Relaxed crystal structures

Zn2SnSiN4 (Pmn21), relaxed in r2SCAN+rVV10:
{"group": "Pmn2_1", "cell": {"a": 6.336, "b": 5.612, "c": 5.247}, "sites": [["Zn", "4b", 0.2486, 0.3347, 0.993], ["Sn", "2a", 0.5, 0.8467, 0.9933], ["Si", "2a", 0, 0.8266, -0.0057], ["N", "4b", 0.2245, 0.6774, 0.8808], ["N", "2a", 0, 0.123, 0.8867], ["N", "2a", 0.5, 0.1767, 0.8261]]}

Zn2SnGeN4 (Pmn21), relaxed in r2SCAN+rVV10:
{"group": "Pmn2_1", "cell": {"a": 6.478, "b": 5.692, "c": 5.327}, "sites": [["Zn", "4b", 0.2491, 0.3339, 0.995], ["Sn", "2a", 0.5, 0.8407, 0.9955], ["Ge", "2a", 0, 0.828, 0.9967], ["N", "4b", 0.2341, 0.6711, 0.8777], ["N", "2a", 0, 0.1398, 0.8836], ["N", "2a", 0.5, 0.1741, 0.8463]]}

Cd2SnGeN4 (Pmn21), relaxed in r2SCAN+rVV10:
{"group": "Pmn2_1", "cell": {"a": 6.584, "b": 6.168, "c": 5.59}, "sites": [["Cd", "4b", 0.2479, 0.339, 0.992], ["Sn", "2a", 0.5, 0.8545, 0.9935], ["Ge", "2a", 0, 0.84, 0.9942], ["N", "4b", 0.2354, 0.6896, 0.8965], ["N", "2a", 0, 0.1159, 0.8606], ["N", "2a", 0.5, 0.1487, 0.8256]]}

Zn2TiSnN4 (Pmn21), relaxed in r2SCAN+rVV10:
{"group": "Pmn2_1", "cell": {"a": 6.633, "b": 5.701, "c": 5.335}, "sites": [["Zn", "4b", 0.2496, 0.3322, 0.995], ["Sn", "2a", 0.5, 0.8332, 0.9955], ["Ti", "2a", 0, 0.8252, 0.9955], ["N", "4b", 0.2405, 0.669, 0.8776], ["N", "2a", 0, 0.1469, 0.8837], ["N", "2a", 0.5, 0.1703, 0.8536]]}

ZnGa2SnN4 (Pmn21), relaxed in r2SCAN+rVV10:
{"group": "Pmn2_1", "cell": {"a": 6.519, "b": 5.681, "c": 5.323}, "sites": [["Ga", "4b", 0.2497, 0.3384, 0.997], ["Sn", "2a", 0.5, 0.8348, 0.9966], ["Zn", "2a", 0, 0.8274, 0.9967], ["N", "4b", 0.2488, 0.6562, 0.8629], ["N", "2a", 0, 0.1763, 0.8862], ["N", "2a", 0.5, 0.1799, 0.8811]]}

MgIn2SnN4 (Pmn21), relaxed in r2SCAN+rVV10:
{"group": "Pmn2_1", "cell": {"a": 6.967, "b": 6.01, "c": 5.591}, "sites": [["In", "4b", 0.2508, 0.3308, 0.997], ["Sn", "2a", 0.5, 0.8341, 0.9982], ["Mg", "2a", 0, 0.8351, 0.996], ["N", "4b", 0.2521, 0.6747, 0.8853], ["N", "2a", 0, 0.1614, 0.8686], ["N", "2a", 0.5, 0.1556, 0.8693]]}

CaIn2SnN4 (Pmn21), relaxed in r2SCAN+rVV10:
{"group": "Pmn2_1", "cell": {"a": 7.316, "b": 6.13, "c": 5.68}, "sites": [["In", "4b", 0.252, 0.3319, 0.997], ["Sn", "2a", 0.5, 0.8201, 0.9989], ["Ca", "2a", 0, 0.8333, 0.9872], ["N", "4b", 0.2706, 0.6638, 0.8765], ["N", "2a", 0, 0.1974, 0.8629], ["N", "2a", 0.5, 0.1496, 0.9085]]}

MgIn2SnN4 (Pc), relaxed in r2SCAN+rVV10:
{"group": "Pn", "cell": {"a": 6.937, "b": 6.024, "c": 5.591, "beta": 90.07}, "sites": [["In", "2a", 0.625, 0.8361, 0.998], ["In", "2a", 0.8757, 0.3352, 0.9984], ["Sn", "2a", 0.3755, 0.3322, 1.0001], ["Mg", "2a", 0.126, 0.8316, 0.9977], ["N", "2a", 0.1179, 0.8274, 0.3708], ["N", "2a", 0.381, 0.3266, 0.3704], ["N", "2a", 0.633, 0.838, 0.3861], ["N", "2a", 0.8698, 0.3412, 0.3863]]}

MgIn2SnN4 (I-4), relaxed in r2SCAN+rVV10:
{"group": "I-4", "cell": {"a": 4.887, "c": 9.796}, "sites": [["In", "2a", 0, 0, 0], ["In", "2c", 0, 0.5, 0.25], ["Sn", "2b", 0, 0, 0.5], ["Mg", "2d", 0, 0.5, 0.75], ["N", "8g", 0.2513, 0.2649, 0.875]]}
